Relaxed crystal structures

MnCrSbO6 (P42nm), relaxed in r2SCAN+U:
{"group": "P4_2nm", "cell": {"a": 4.531, "c": 9.004}, "sites": [["Sb", "2a", 0, 0, 0], ["Cr", "2a", 0, 0, 0.3331], ["Mn", "2a", 0, 0, 0.6653], ["O", "4c", 0.3099, 0.3099, 0.0042], ["O", "4c", 0.3082, 0.3082, 0.3279], ["O", "4c", 0.2987, 0.2987, 0.6662]]}

MnCrO4 (P21/c), relaxed in PBE+U:
{"group": "P2_1/c", "cell": {"a": 5.895, "b": 4.406, "c": 5.387, "beta": 123.36}, "sites": [["Cr", "2a", 0, 0, 0], ["Mn", "2b", 0.5, 0, 0], ["O", "4e", 0.157, 0.2928, 0.31], ["O", "4e", 0.659, 0.29, 0.3206]]}
